Relaxed structures from a DFT study of an adlayer of atomic Ta on N-terminated ε-TaN(10-11)

They can include metastable forms and reference structures, such as a clean host or a free molecule. Learned potentials proposed many of the starting structures, and made any amorphous part.

A slab (N48Ta60), relaxed in rev-vdW-DF2 with the first 56 atoms held:
108
Lattice="10.7408 0 0 0 10.4199 0 0 0 25" pbc="T T F"
N 3.712 1.023 6
N 9.083 3.628 6
N 3.712 6.233 6
N 9.083 8.838 6
Ta 5.541 0 6.553
Ta 0.17 2.605 6.553
Ta 5.541 5.21 6.553
Ta 0.17 7.815 6.553
Ta 2.224 0 6.961
N 7.594 0.559 6.961
Ta 7.594 2.605 6.961
N 2.224 3.164 6.961
Ta 2.224 5.21 6.961
N 7.594 5.769 6.961
Ta 7.594 7.815 6.961
N 2.224 8.374 6.961
Ta 9.648 0 7.369
Ta 4.277 2.605 7.369
Ta 9.648 5.21 7.369
Ta 4.277 7.815 7.369
N 0.735 1.023 7.922
N 6.106 3.628 7.922
N 0.735 6.233 7.922
N 6.106 8.838 7.922
N 5.292 1.023 8.447
N 10.662 3.628 8.447
N 5.292 6.233 8.447
N 10.662 8.838 8.447
Ta 7.12 0 9
Ta 1.75 2.605 9
Ta 7.12 5.21 9
Ta 1.75 7.815 9
Ta 3.803 0 9.408
N 9.174 0.559 9.408
Ta 9.174 2.605 9.408
N 3.803 3.164 9.408
Ta 3.803 5.21 9.408
N 9.174 5.769 9.408
Ta 9.174 7.815 9.408
N 3.803 8.374 9.408
Ta 0.486 0 9.816
Ta 5.857 2.605 9.816
Ta 0.486 5.21 9.816
Ta 5.857 7.815 9.816
N 2.315 1.023 10.369
N 7.685 3.628 10.369
N 2.315 6.233 10.369
N 7.685 8.838 10.369
N 6.872 1.023 10.894
N 1.501 3.628 10.894
N 6.872 6.233 10.894
N 1.501 8.838 10.894
Ta 8.7 0 11.447
Ta 3.33 2.605 11.447
Ta 8.7 5.21 11.447
Ta 3.33 7.815 11.447
N 5.393 3.176 11.837
N 5.386 8.388 11.835
Ta 5.389 0.005 11.878
N 0.021 0.569 11.859
Ta 0.026 2.606 11.882
Ta 5.386 5.213 11.874
N 0.024 5.764 11.851
Ta 0.031 7.803 11.862
Ta 7.439 7.813 12.239
Ta 7.452 2.597 12.268
Ta 2.09 5.2 12.27
Ta 2.066 10.411 12.282
N 3.888 1.032 12.802
N 9.275 3.623 12.826
N 3.902 6.233 12.822
N 9.28 8.851 12.774
N 8.446 1.014 13.345
N 3.059 3.603 13.332
N 8.43 6.216 13.281
N 3.064 8.824 13.325
Ta 10.299 0 13.934
Ta 4.929 2.589 13.886
Ta 10.284 5.207 13.906
Ta 4.919 7.809 13.891
N 6.949 8.356 14.24
N 6.972 3.151 14.278
N 1.62 5.726 14.3
N 1.572 0.515 14.374
Ta 1.623 2.576 14.431
Ta 6.963 5.225 14.354
Ta 1.583 7.774 14.368
Ta 6.976 10.409 14.398
Ta 9.055 7.774 14.63
Ta 9.078 2.592 14.718
Ta 3.655 10.409 14.71
Ta 3.672 5.174 14.788
N 0.036 3.63 15.324
N 5.394 1.11 15.401
N 5.416 6.378 15.386
N 10.721 8.867 15.357
Ta 6.725 2.666 16.29
Ta 1.192 5.087 16.252
Ta 6.851 7.878 16.288
Ta 1.417 9.963 16.357
Ta 3.925 2.747 16.491
Ta 3.773 7.752 16.522
Ta 8.988 9.907 16.494
Ta 8.591 5.348 16.596
Ta 10.627 7.475 16.95
Ta 5.323 10.203 16.971
Ta 5.76 5.242 17.113
Ta 3.311 5.208 17.74

A slab (N48Ta62), relaxed in rev-vdW-DF2 with the first 56 atoms held:
110
Lattice="10.7408 0 0 0 10.4199 0 0 0 25" pbc="T T F"
N 3.712 1.023 6
N 9.083 3.628 6
N 3.712 6.233 6
N 9.083 8.838 6
Ta 5.541 0 6.553
Ta 0.17 2.605 6.553
Ta 5.541 5.21 6.553
Ta 0.17 7.815 6.553
Ta 2.224 0 6.961
N 7.594 0.559 6.961
Ta 7.594 2.605 6.961
N 2.224 3.164 6.961
Ta 2.224 5.21 6.961
N 7.594 5.769 6.961
Ta 7.594 7.815 6.961
N 2.224 8.374 6.961
Ta 9.648 0 7.369
Ta 4.277 2.605 7.369
Ta 9.648 5.21 7.369
Ta 4.277 7.815 7.369
N 0.735 1.023 7.922
N 6.106 3.628 7.922
N 0.735 6.233 7.922
N 6.106 8.838 7.922
N 5.292 1.023 8.447
N 10.662 3.628 8.447
N 5.292 6.233 8.447
N 10.662 8.838 8.447
Ta 7.12 0 9
Ta 1.75 2.605 9
Ta 7.12 5.21 9
Ta 1.75 7.815 9
Ta 3.803 0 9.408
N 9.174 0.559 9.408
Ta 9.174 2.605 9.408
N 3.803 3.164 9.408
Ta 3.803 5.21 9.408
N 9.174 5.769 9.408
Ta 9.174 7.815 9.408
N 3.803 8.374 9.408
Ta 0.486 0 9.816
Ta 5.857 2.605 9.816
Ta 0.486 5.21 9.816
Ta 5.857 7.815 9.816
N 2.315 1.023 10.369
N 7.685 3.628 10.369
N 2.315 6.233 10.369
N 7.685 8.838 10.369
N 6.872 1.023 10.894
N 1.501 3.628 10.894
N 6.872 6.233 10.894
N 1.501 8.838 10.894
Ta 8.7 0 11.447
Ta 3.33 2.605 11.447
Ta 8.7 5.21 11.447
Ta 3.33 7.815 11.447
N 0.015 0.569 11.847
N 5.397 3.172 11.837
N 0.015 5.779 11.847
N 5.397 8.382 11.836
Ta 5.388 0.005 11.857
Ta 0.019 2.606 11.88
Ta 5.388 5.215 11.856
Ta 0.019 7.816 11.88
Ta 7.454 2.605 12.274
Ta 2.07 5.196 12.257
Ta 7.455 7.816 12.274
Ta 2.07 10.406 12.258
N 3.892 1.009 12.813
N 9.275 3.628 12.831
N 3.892 6.219 12.813
N 9.276 8.838 12.831
N 3.077 3.608 13.305
N 3.077 8.818 13.305
N 8.434 1.028 13.361
N 8.435 6.239 13.36
Ta 4.922 2.599 13.867
Ta 10.287 5.193 13.906
Ta 4.922 7.809 13.866
Ta 10.287 10.402 13.906
N 1.592 0.518 14.254
N 6.97 3.205 14.266
N 1.592 5.728 14.253
N 6.97 8.415 14.265
Ta 6.906 0.057 14.372
Ta 1.627 2.575 14.36
Ta 6.906 5.267 14.373
Ta 1.627 7.785 14.36
Ta 3.716 5.167 14.699
Ta 3.716 10.376 14.7
Ta 9.025 2.619 14.793
Ta 9.024 7.829 14.792
N 0.081 3.696 15.358
N 0.081 8.905 15.358
N 5.303 1.191 15.456
N 5.303 6.401 15.455
Ta 1.421 0.042 16.285
Ta 6.438 2.995 16.278
Ta 1.422 5.251 16.285
Ta 6.438 8.205 16.278
Ta 3.492 2.189 16.523
Ta 3.492 7.398 16.523
Ta 9.139 5.172 16.623
Ta 9.139 10.38 16.624
Ta 6.437 0.394 17.13
Ta 0.346 2.553 17.069
Ta 6.437 5.604 17.129
Ta 0.347 7.763 17.069
Ta 8.527 2.53 17.75
Ta 8.527 7.742 17.752

A slab (N48Ta62), relaxed in rev-vdW-DF2 with the first 56 atoms held:
110
Lattice="10.7408 0 0 0 10.4199 0 0 0 25" pbc="T T F"
N 3.712 1.023 6
N 9.083 3.628 6
N 3.712 6.233 6
N 9.083 8.838 6
Ta 5.541 0 6.553
Ta 0.17 2.605 6.553
Ta 5.541 5.21 6.553
Ta 0.17 7.815 6.553
Ta 2.224 0 6.961
N 7.594 0.559 6.961
Ta 7.594 2.605 6.961
N 2.224 3.164 6.961
Ta 2.224 5.21 6.961
N 7.594 5.769 6.961
Ta 7.594 7.815 6.961
N 2.224 8.374 6.961
Ta 9.648 0 7.369
Ta 4.277 2.605 7.369
Ta 9.648 5.21 7.369
Ta 4.277 7.815 7.369
N 0.735 1.023 7.922
N 6.106 3.628 7.922
N 0.735 6.233 7.922
N 6.106 8.838 7.922
N 5.292 1.023 8.447
N 10.662 3.628 8.447
N 5.292 6.233 8.447
N 10.662 8.838 8.447
Ta 7.12 0 9
Ta 1.75 2.605 9
Ta 7.12 5.21 9
Ta 1.75 7.815 9
Ta 3.803 0 9.408
N 9.174 0.559 9.408
Ta 9.174 2.605 9.408
N 3.803 3.164 9.408
Ta 3.803 5.21 9.408
N 9.174 5.769 9.408
Ta 9.174 7.815 9.408
N 3.803 8.374 9.408
Ta 0.486 0 9.816
Ta 5.857 2.605 9.816
Ta 0.486 5.21 9.816
Ta 5.857 7.815 9.816
N 2.315 1.023 10.369
N 7.685 3.628 10.369
N 2.315 6.233 10.369
N 7.685 8.838 10.369
N 6.872 1.023 10.894
N 1.501 3.628 10.894
N 6.872 6.233 10.894
N 1.501 8.838 10.894
Ta 8.7 0 11.447
Ta 3.33 2.605 11.447
Ta 8.7 5.21 11.447
Ta 3.33 7.815 11.447
N 0.019 0.572 11.845
N 5.391 3.165 11.841
N 0.019 5.782 11.845
N 5.391 8.375 11.841
Ta 5.385 0.001 11.865
Ta 0.017 2.609 11.874
Ta 5.385 5.211 11.865
Ta 0.017 7.819 11.874
Ta 7.45 2.604 12.265
Ta 2.076 5.198 12.271
Ta 7.45 7.814 12.265
Ta 2.076 10.408 12.271
N 3.889 1 12.823
N 9.269 3.635 12.825
N 3.889 6.21 12.823
N 9.269 8.845 12.825
N 8.45 1.036 13.333
N 3.084 3.612 13.316
N 8.45 6.246 13.333
N 3.084 8.822 13.316
Ta 4.907 2.578 13.871
Ta 10.284 5.207 13.897
Ta 4.907 7.788 13.871
Ta 10.284 10.417 13.897
Ta 6.96 0.012 14.316
N 1.601 0.522 14.284
N 6.957 3.167 14.256
Ta 6.96 5.222 14.316
N 1.601 5.732 14.284
N 6.957 8.377 14.256
Ta 1.597 2.597 14.354
Ta 1.597 7.806 14.354
Ta 8.996 2.623 14.785
Ta 3.724 5.138 14.761
Ta 8.996 7.833 14.785
Ta 3.724 10.348 14.761
N 5.417 1.104 15.348
N 0.02 3.716 15.338
N 5.417 6.314 15.348
N 0.021 8.926 15.337
Ta 6.358 2.986 16.258
Ta 1.365 5.181 16.297
Ta 6.358 8.196 16.259
Ta 1.364 10.391 16.297
Ta 9.017 5.177 16.601
Ta 9.018 10.386 16.601
Ta 3.11 2.795 16.654
Ta 3.11 8.005 16.654
Ta 6.28 0.358 17.098
Ta 0.252 2.551 17.055
Ta 6.279 5.567 17.098
Ta 0.252 7.76 17.055
Ta 8.431 2.514 17.734
Ta 8.431 7.726 17.734

A slab (N48Ta62), relaxed in rev-vdW-DF2 with the first 56 atoms held:
110
Lattice="10.7408 0 0 0 10.4199 0 0 0 25" pbc="T T F"
N 3.712 1.023 6
N 9.083 3.628 6
N 3.712 6.233 6
N 9.083 8.838 6
Ta 5.541 0 6.553
Ta 0.17 2.605 6.553
Ta 5.541 5.21 6.553
Ta 0.17 7.815 6.553
Ta 2.224 0 6.961
N 7.594 0.559 6.961
Ta 7.594 2.605 6.961
N 2.224 3.164 6.961
Ta 2.224 5.21 6.961
N 7.594 5.769 6.961
Ta 7.594 7.815 6.961
N 2.224 8.374 6.961
Ta 9.648 0 7.369
Ta 4.277 2.605 7.369
Ta 9.648 5.21 7.369
Ta 4.277 7.815 7.369
N 0.735 1.023 7.922
N 6.106 3.628 7.922
N 0.735 6.233 7.922
N 6.106 8.838 7.922
N 5.292 1.023 8.447
N 10.662 3.628 8.447
N 5.292 6.233 8.447
N 10.662 8.838 8.447
Ta 7.12 0 9
Ta 1.75 2.605 9
Ta 7.12 5.21 9
Ta 1.75 7.815 9
Ta 3.803 0 9.408
N 9.174 0.559 9.408
Ta 9.174 2.605 9.408
N 3.803 3.164 9.408
Ta 3.803 5.21 9.408
N 9.174 5.769 9.408
Ta 9.174 7.815 9.408
N 3.803 8.374 9.408
Ta 0.486 0 9.816
Ta 5.857 2.605 9.816
Ta 0.486 5.21 9.816
Ta 5.857 7.815 9.816
N 2.315 1.023 10.369
N 7.685 3.628 10.369
N 2.315 6.233 10.369
N 7.685 8.838 10.369
N 6.872 1.023 10.894
N 1.501 3.628 10.894
N 6.872 6.233 10.894
N 1.501 8.838 10.894
Ta 8.7 0 11.447
Ta 3.33 2.605 11.447
Ta 8.7 5.21 11.447
Ta 3.33 7.815 11.447
Ta 5.378 0.002 11.848
N 0.021 0.58 11.839
N 5.387 3.17 11.833
N 5.391 8.381 11.828
Ta 0.008 2.613 11.878
Ta 5.388 5.213 11.867
N 0.027 5.769 11.852
Ta 0.036 7.808 11.883
Ta 7.462 7.808 12.242
Ta 7.434 2.616 12.274
Ta 2.086 5.2 12.285
Ta 2.073 10.4 12.273
N 3.883 0.992 12.812
N 9.251 3.623 12.843
N 3.908 6.222 12.831
N 9.287 8.857 12.785
N 8.437 1.03 13.322
N 3.073 3.608 13.335
N 8.461 6.233 13.317
N 3.071 8.812 13.352
Ta 4.907 2.566 13.851
Ta 10.288 5.177 13.9
Ta 4.943 7.817 13.864
Ta 10.292 10.416 13.896
N 6.973 8.378 14.215
N 1.592 0.531 14.28
N 6.914 3.194 14.305
N 1.631 5.713 14.322
Ta 6.961 10.406 14.281
Ta 1.567 2.592 14.358
Ta 6.947 5.267 14.359
Ta 1.607 7.774 14.437
Ta 9.08 7.818 14.679
Ta 3.708 10.373 14.738
Ta 8.89 2.585 14.815
Ta 3.781 5.131 14.785
N 5.45 1.085 15.3
N 10.68 3.666 15.352
N 5.473 6.453 15.382
N 0.051 8.924 15.4
Ta 1.369 0.006 16.294
Ta 6.047 3.126 16.29
Ta 1.304 5.162 16.326
Ta 6.794 8.097 16.269
Ta 9.024 5.175 16.548
Ta 3.833 7.439 16.544
Ta 9.183 10.412 16.568
Ta 3.006 2.601 16.73
Ta 6.512 0.42 16.993
Ta 10.588 7.571 16.995
Ta 0.144 2.515 17.058
Ta 6.248 5.604 17.194
Ta 8.282 2.527 17.727
Ta 3.632 5 17.724

A slab (N48Ta62), relaxed in rev-vdW-DF2 with the first 56 atoms held:
110
Lattice="10.7408 0 0 0 10.4199 0 0 0 25" pbc="T T F"
N 3.712 1.023 6
N 9.083 3.628 6
N 3.712 6.233 6
N 9.083 8.838 6
Ta 5.541 0 6.553
Ta 0.17 2.605 6.553
Ta 5.541 5.21 6.553
Ta 0.17 7.815 6.553
Ta 2.224 0 6.961
N 7.594 0.559 6.961
Ta 7.594 2.605 6.961
N 2.224 3.164 6.961
Ta 2.224 5.21 6.961
N 7.594 5.769 6.961
Ta 7.594 7.815 6.961
N 2.224 8.374 6.961
Ta 9.648 0 7.369
Ta 4.277 2.605 7.369
Ta 9.648 5.21 7.369
Ta 4.277 7.815 7.369
N 0.735 1.023 7.922
N 6.106 3.628 7.922
N 0.735 6.233 7.922
N 6.106 8.838 7.922
N 5.292 1.023 8.447
N 10.662 3.628 8.447
N 5.292 6.233 8.447
N 10.662 8.838 8.447
Ta 7.12 0 9
Ta 1.75 2.605 9
Ta 7.12 5.21 9
Ta 1.75 7.815 9
Ta 3.803 0 9.408
N 9.174 0.559 9.408
Ta 9.174 2.605 9.408
N 3.803 3.164 9.408
Ta 3.803 5.21 9.408
N 9.174 5.769 9.408
Ta 9.174 7.815 9.408
N 3.803 8.374 9.408
Ta 0.486 0 9.816
Ta 5.857 2.605 9.816
Ta 0.486 5.21 9.816
Ta 5.857 7.815 9.816
N 2.315 1.023 10.369
N 7.685 3.628 10.369
N 2.315 6.233 10.369
N 7.685 8.838 10.369
N 6.872 1.023 10.894
N 1.501 3.628 10.894
N 6.872 6.233 10.894
N 1.501 8.838 10.894
Ta 8.7 0 11.447
Ta 3.33 2.605 11.447
Ta 8.7 5.21 11.447
Ta 3.33 7.815 11.447
N 0.016 0.565 11.849
N 5.393 3.166 11.838
N 0.019 5.783 11.842
N 5.395 8.381 11.839
Ta 5.384 0.006 11.862
Ta 0.023 2.603 11.877
Ta 5.387 5.21 11.859
Ta 0.012 7.82 11.876
Ta 7.456 2.597 12.266
Ta 2.078 5.196 12.267
Ta 7.448 7.822 12.274
Ta 2.07 10.408 12.26
N 3.887 1.007 12.813
N 9.279 3.627 12.826
N 3.895 6.215 12.821
N 9.266 8.842 12.832
N 8.438 1.025 13.34
N 3.089 3.628 13.327
N 8.447 6.246 13.349
N 3.074 8.81 13.299
Ta 4.908 2.596 13.874
Ta 10.296 5.194 13.896
Ta 4.921 7.793 13.866
Ta 10.275 10.411 13.906
N 1.591 0.512 14.262
N 6.973 3.154 14.257
Ta 6.96 5.204 14.318
N 1.598 5.737 14.269
Ta 1.593 7.803 14.347
N 6.954 8.425 14.272
Ta 6.91 0.072 14.372
Ta 1.631 2.573 14.356
Ta 3.72 5.204 14.74
Ta 3.717 10.333 14.722
Ta 9.038 2.605 14.78
Ta 8.972 7.842 14.802
N 0.082 3.693 15.344
N 5.452 6.323 15.342
N 0.024 8.925 15.346
N 5.288 1.178 15.452
Ta 6.476 2.94 16.282
Ta 1.377 5.261 16.289
Ta 6.314 8.249 16.266
Ta 1.437 10.409 16.298
Ta 3.491 2.172 16.514
Ta 8.979 0.033 16.628
Ta 9.171 5.123 16.588
Ta 3.096 7.887 16.662
Ta 0.346 2.531 17.05
Ta 6.465 5.597 17.072
Ta 0.282 7.794 17.061
Ta 6.27 0.397 17.173
Ta 8.423 7.702 17.699
Ta 8.542 2.554 17.793

A slab (N48Ta64), relaxed in rev-vdW-DF2 with the first 56 atoms held:
112
Lattice="10.7408 0 0 0 10.4199 0 0 0 25" pbc="T T F"
N 3.712 1.023 6
N 9.083 3.628 6
N 3.712 6.233 6
N 9.083 8.838 6
Ta 5.541 0 6.553
Ta 0.17 2.605 6.553
Ta 5.541 5.21 6.553
Ta 0.17 7.815 6.553
Ta 2.224 0 6.961
N 7.594 0.559 6.961
Ta 7.594 2.605 6.961
N 2.224 3.164 6.961
Ta 2.224 5.21 6.961
N 7.594 5.769 6.961
Ta 7.594 7.815 6.961
N 2.224 8.374 6.961
Ta 9.648 0 7.369
Ta 4.277 2.605 7.369
Ta 9.648 5.21 7.369
Ta 4.277 7.815 7.369
N 0.735 1.023 7.922
N 6.106 3.628 7.922
N 0.735 6.233 7.922
N 6.106 8.838 7.922
N 5.292 1.023 8.447
N 10.662 3.628 8.447
N 5.292 6.233 8.447
N 10.662 8.838 8.447
Ta 7.12 0 9
Ta 1.75 2.605 9
Ta 7.12 5.21 9
Ta 1.75 7.815 9
Ta 3.803 0 9.408
N 9.174 0.559 9.408
Ta 9.174 2.605 9.408
N 3.803 3.164 9.408
Ta 3.803 5.21 9.408
N 9.174 5.769 9.408
Ta 9.174 7.815 9.408
N 3.803 8.374 9.408
Ta 0.486 0 9.816
Ta 5.857 2.605 9.816
Ta 0.486 5.21 9.816
Ta 5.857 7.815 9.816
N 2.315 1.023 10.369
N 7.685 3.628 10.369
N 2.315 6.233 10.369
N 7.685 8.838 10.369
N 6.872 1.023 10.894
N 1.501 3.628 10.894
N 6.872 6.233 10.894
N 1.501 8.838 10.894
Ta 8.7 0 11.447
Ta 3.33 2.605 11.447
Ta 8.7 5.21 11.447
Ta 3.33 7.815 11.447
N 0.043 0.571 11.84
N 5.373 3.171 11.849
N 0.043 5.781 11.84
N 5.373 8.381 11.849
Ta 5.378 0.001 11.882
Ta 0.034 2.607 11.862
Ta 5.378 5.211 11.882
Ta 0.034 7.816 11.863
Ta 7.431 2.592 12.227
Ta 7.431 7.802 12.227
Ta 2.088 5.202 12.316
Ta 2.088 10.412 12.316
N 9.262 3.648 12.736
N 9.262 8.858 12.736
N 3.901 1.013 12.869
N 3.901 6.223 12.869
N 8.448 0.997 13.253
N 8.448 6.207 13.253
N 3.043 3.601 13.438
N 3.043 8.812 13.439
Ta 4.949 2.573 13.925
Ta 10.273 5.193 13.868
Ta 4.949 7.783 13.926
Ta 10.272 10.403 13.868
N 6.99 3.103 14.239
N 6.989 8.313 14.239
Ta 6.994 5.162 14.309
Ta 6.994 10.372 14.308
N 1.583 0.564 14.38
N 1.584 5.774 14.38
Ta 1.53 2.635 14.534
Ta 1.53 7.846 14.535
Ta 9.088 2.569 14.555
Ta 9.087 7.778 14.555
Ta 3.655 5.172 14.857
Ta 3.655 10.384 14.857
N 5.507 1.057 15.35
N 5.507 6.266 15.35
N 10.564 3.797 15.455
N 10.563 9.006 15.454
Ta 7.062 2.468 16.307
Ta 7.06 7.679 16.307
Ta 1.04 0.146 16.388
Ta 1.041 5.359 16.389
Ta 8.796 5.162 16.474
Ta 8.794 10.373 16.474
Ta 4.315 2.545 16.727
Ta 4.312 7.752 16.728
Ta 5.835 5.056 17.032
Ta 5.833 10.265 17.031
Ta 10.053 2.526 17.097
Ta 10.053 7.737 17.097
Ta 1.929 2.83 17.412
Ta 1.928 8.04 17.417
Ta 3.336 0.008 17.855
Ta 3.337 5.216 17.856

A slab (N48Ta64), relaxed in rev-vdW-DF2 with the first 56 atoms held:
112
Lattice="10.7408 0 0 0 10.4199 0 0 0 25" pbc="T T F"
N 3.712 1.023 6
N 9.083 3.628 6
N 3.712 6.233 6
N 9.083 8.838 6
Ta 5.541 0 6.553
Ta 0.17 2.605 6.553
Ta 5.541 5.21 6.553
Ta 0.17 7.815 6.553
Ta 2.224 0 6.961
N 7.594 0.559 6.961
Ta 7.594 2.605 6.961
N 2.224 3.164 6.961
Ta 2.224 5.21 6.961
N 7.594 5.769 6.961
Ta 7.594 7.815 6.961
N 2.224 8.374 6.961
Ta 9.648 0 7.369
Ta 4.277 2.605 7.369
Ta 9.648 5.21 7.369
Ta 4.277 7.815 7.369
N 0.735 1.023 7.922
N 6.106 3.628 7.922
N 0.735 6.233 7.922
N 6.106 8.838 7.922
N 5.292 1.023 8.447
N 10.662 3.628 8.447
N 5.292 6.233 8.447
N 10.662 8.838 8.447
Ta 7.12 0 9
Ta 1.75 2.605 9
Ta 7.12 5.21 9
Ta 1.75 7.815 9
Ta 3.803 0 9.408
N 9.174 0.559 9.408
Ta 9.174 2.605 9.408
N 3.803 3.164 9.408
Ta 3.803 5.21 9.408
N 9.174 5.769 9.408
Ta 9.174 7.815 9.408
N 3.803 8.374 9.408
Ta 0.486 0 9.816
Ta 5.857 2.605 9.816
Ta 0.486 5.21 9.816
Ta 5.857 7.815 9.816
N 2.315 1.023 10.369
N 7.685 3.628 10.369
N 2.315 6.233 10.369
N 7.685 8.838 10.369
N 6.872 1.023 10.894
N 1.501 3.628 10.894
N 6.872 6.233 10.894
N 1.501 8.838 10.894
Ta 8.7 0 11.447
Ta 3.33 2.605 11.447
Ta 8.7 5.21 11.447
Ta 3.33 7.815 11.447
N 0.027 0.556 11.846
N 5.386 3.183 11.845
N 0.027 5.766 11.846
N 5.386 8.393 11.845
Ta 5.376 0.012 11.889
Ta 0.024 2.598 11.852
Ta 5.376 5.222 11.889
Ta 0.024 7.808 11.852
Ta 7.441 2.596 12.247
Ta 7.441 7.806 12.248
Ta 2.072 5.205 12.293
Ta 2.072 10.415 12.293
N 9.266 3.617 12.755
N 9.266 8.827 12.755
N 3.886 1.028 12.858
N 3.887 6.238 12.858
N 8.446 0.99 13.287
N 8.446 6.2 13.287
N 3.074 3.63 13.367
N 3.074 8.84 13.367
Ta 4.932 2.6 13.906
Ta 10.269 5.155 13.882
Ta 4.932 7.81 13.906
Ta 10.269 10.365 13.882
Ta 6.958 0.027 14.344
N 1.553 0.544 14.336
N 7.011 3.166 14.263
Ta 6.957 5.237 14.344
N 1.553 5.754 14.336
N 7.011 8.376 14.263
Ta 1.586 2.592 14.367
Ta 1.586 7.802 14.367
Ta 9.128 2.543 14.621
Ta 9.129 7.753 14.621
Ta 3.579 5.204 14.841
Ta 3.579 10.414 14.841
N 5.413 1.12 15.37
N 5.412 6.33 15.37
N 0.05 3.654 15.468
N 0.051 8.864 15.468
Ta 0.782 0.43 16.346
Ta 6.929 2.713 16.311
Ta 0.78 5.64 16.346
Ta 6.93 7.923 16.311
Ta 8.575 0.342 16.671
Ta 4.092 2.611 16.658
Ta 8.575 5.551 16.671
Ta 4.094 7.822 16.657
Ta 1.575 3.056 17.101
Ta 5.651 5.188 17.072
Ta 1.577 8.266 17.1
Ta 5.651 10.397 17.072
Ta 9.602 2.975 17.258
Ta 9.604 8.185 17.258
Ta 3.08 0.085 17.767
Ta 3.079 5.294 17.766

A slab (N48Ta64), relaxed in rev-vdW-DF2 with the first 56 atoms held:
112
Lattice="10.7408 0 0 0 10.4199 0 0 0 25" pbc="T T F"
N 3.712 1.023 6
N 9.083 3.628 6
N 3.712 6.233 6
N 9.083 8.838 6
Ta 5.541 0 6.553
Ta 0.17 2.605 6.553
Ta 5.541 5.21 6.553
Ta 0.17 7.815 6.553
Ta 2.224 0 6.961
N 7.594 0.559 6.961
Ta 7.594 2.605 6.961
N 2.224 3.164 6.961
Ta 2.224 5.21 6.961
N 7.594 5.769 6.961
Ta 7.594 7.815 6.961
N 2.224 8.374 6.961
Ta 9.648 0 7.369
Ta 4.277 2.605 7.369
Ta 9.648 5.21 7.369
Ta 4.277 7.815 7.369
N 0.735 1.023 7.922
N 6.106 3.628 7.922
N 0.735 6.233 7.922
N 6.106 8.838 7.922
N 5.292 1.023 8.447
N 10.662 3.628 8.447
N 5.292 6.233 8.447
N 10.662 8.838 8.447
Ta 7.12 0 9
Ta 1.75 2.605 9
Ta 7.12 5.21 9
Ta 1.75 7.815 9
Ta 3.803 0 9.408
N 9.174 0.559 9.408
Ta 9.174 2.605 9.408
N 3.803 3.164 9.408
Ta 3.803 5.21 9.408
N 9.174 5.769 9.408
Ta 9.174 7.815 9.408
N 3.803 8.374 9.408
Ta 0.486 0 9.816
Ta 5.857 2.605 9.816
Ta 0.486 5.21 9.816
Ta 5.857 7.815 9.816
N 2.315 1.023 10.369
N 7.685 3.628 10.369
N 2.315 6.233 10.369
N 7.685 8.838 10.369
N 6.872 1.023 10.894
N 1.501 3.628 10.894
N 6.872 6.233 10.894
N 1.501 8.838 10.894
Ta 8.7 0 11.447
Ta 3.33 2.605 11.447
Ta 8.7 5.21 11.447
Ta 3.33 7.815 11.447
N 5.383 3.175 11.845
N 0.032 5.77 11.84
N 5.386 8.395 11.842
Ta 5.374 0.011 11.888
N 0.027 0.555 11.862
Ta 0.031 2.595 11.868
Ta 5.384 5.217 11.881
Ta 0.028 7.81 11.856
Ta 7.435 2.596 12.24
Ta 7.447 7.809 12.245
Ta 2.085 5.198 12.282
Ta 2.065 10.417 12.31
N 9.264 3.629 12.757
N 3.9 6.241 12.835
N 9.275 8.829 12.767
N 3.881 1.021 12.858
N 8.439 0.984 13.282
N 8.446 6.211 13.277
N 3.071 3.62 13.35
N 3.061 8.831 13.381
Ta 4.92 2.597 13.902
Ta 10.264 5.192 13.869
Ta 4.944 7.813 13.898
Ta 10.274 10.36 13.911
Ta 6.945 0.019 14.338
N 6.978 3.148 14.261
Ta 6.982 5.223 14.346
N 1.593 5.716 14.316
N 7.017 8.375 14.257
N 1.552 0.561 14.382
Ta 1.599 2.638 14.441
Ta 1.609 7.749 14.405
Ta 9.068 2.547 14.595
Ta 9.138 7.751 14.636
Ta 3.668 5.193 14.8
Ta 3.589 10.416 14.85
N 10.704 3.672 15.277
N 5.408 1.128 15.379
N 5.46 6.33 15.368
N 0.08 8.798 15.525
Ta 6.868 2.647 16.305
Ta 1.125 5.147 16.34
Ta 6.906 7.878 16.292
Ta 0.843 0.381 16.403
Ta 8.565 0.277 16.635
Ta 3.885 2.644 16.601
Ta 8.655 5.541 16.645
Ta 4.063 7.791 16.62
Ta 10.009 2.892 17.134
Ta 5.787 5.222 17.108
Ta 1.547 8.07 17.139
Ta 5.691 10.411 17.083
Ta 9.541 8.223 17.294
Ta 3.285 5.184 17.822
Ta 3.107 10.362 17.782
Ta 1.697 2.696 18.03
